Relaxed structures: Fm-3m KF(100) on Fm-3m MnSe(100)

2 cells of KF(100) on 1 of MnSe(100), with [011] along [011]; the film is strained by +2.4% and +2.2% in the plane and −0.6% along its normal. The learned potential PET-MAD placed the film on the substrate, for up to three pairs of terminations. DFT then relaxed up to 6 Å on each side of the interface, with the rest of the substrate held and the rest of the film rigid, and the same atoms of each slab alone.

The interface (14 F, 14 K, 18 Mn and 18 Se atoms), relaxed in r2SCAN+rVV10:
64
Lattice="3.8196 0 0 0 7.63 0 0 0 53.76" pbc="T T F"
Se 1.908 1.881 6.547
Se 1.908 5.695 6.548
Mn 3.817 3.79 6.771
Mn 3.817 7.606 6.771
Mn 1.91 1.881 9.298
Mn 1.91 5.696 9.299
Se 0 3.786 9.407
Se 0 7.6 9.408
Se 1.91 1.88 12.114
Mn 0 3.788 12.114
Se 1.91 5.695 12.114
Mn 0 7.603 12.114
Mn 1.91 1.885 14.814
Se 0 3.792 14.814
Mn 1.91 5.7 14.814
Se 0 7.607 14.814
Se 1.91 1.889 17.513
Mn 0 3.797 17.513
Se 1.91 5.704 17.513
Mn 0 7.612 17.513
Mn 1.91 1.894 20.212
Se 0 3.801 20.212
Mn 1.91 5.709 20.212
Se 0 7.616 20.212
Se 1.91 1.898 22.911
Mn 0 3.806 22.911
Se 1.91 5.713 22.911
Mn 0 7.621 22.911
Mn 1.911 1.931 25.638
Mn 1.911 5.657 25.614
Se 0.001 7.617 25.552
Se 0.001 3.797 25.662
Mn 0.001 0.032 28.098
Se 1.911 1.892 28.32
Se 1.91 5.767 28.307
Mn 0.002 3.843 28.586
F 0.003 3.826 30.783
K 1.911 1.836 31.373
K 1.917 5.815 31.369
F 0.003 0.01 31.571
K 0.016 0.009 34.049
F 1.924 1.972 34.032
K 0.012 3.826 34.008
F 1.923 5.676 34.03
F 0.012 0.006 36.643
K 1.922 1.914 36.643
F 0.012 3.821 36.643
K 1.922 5.729 36.643
K 0.012 0.006 39.265
F 1.922 1.914 39.265
K 0.012 3.821 39.265
F 1.922 5.729 39.265
F 0.012 0.006 41.887
K 1.922 1.914 41.887
F 0.012 3.821 41.887
K 1.922 5.729 41.887
K 0.022 0.014 44.513
F 1.922 1.917 44.526
K 0.022 3.829 44.513
F 1.922 5.732 44.526
F 0.012 0.004 47.117
K 1.922 1.913 47.138
F 0.012 3.819 47.117
K 1.922 5.728 47.138

The strained slab of Fm-3m KF(100) alone (14 F and 14 K atoms), relaxed in r2SCAN+rVV10:
28
Lattice="3.8196 0 0 0 7.63 0 0 0 28.8" pbc="T T F"
K 1.925 1.898 6.527
F 0.015 3.805 6.546
K 1.925 5.713 6.527
F 0.015 7.62 6.546
F 1.924 1.899 9.146
F 1.924 5.713 9.146
K 0.015 3.805 9.156
K 0.015 7.62 9.156
K 1.925 1.898 11.778
F 0.015 3.805 11.778
K 1.925 5.713 11.778
F 0.015 7.62 11.778
F 1.925 1.898 14.4
K 0.015 3.805 14.4
F 1.925 5.713 14.4
K 0.015 7.62 14.4
K 1.925 1.898 17.022
F 0.015 3.805 17.022
K 1.925 5.713 17.022
F 0.015 7.62 17.022
K 0.025 3.813 19.648
K 0.025 7.628 19.648
F 1.924 1.901 19.66
F 1.924 5.716 19.66
K 1.925 1.897 22.273
F 0.015 3.803 22.252
K 1.925 5.713 22.273
F 0.015 7.618 22.252
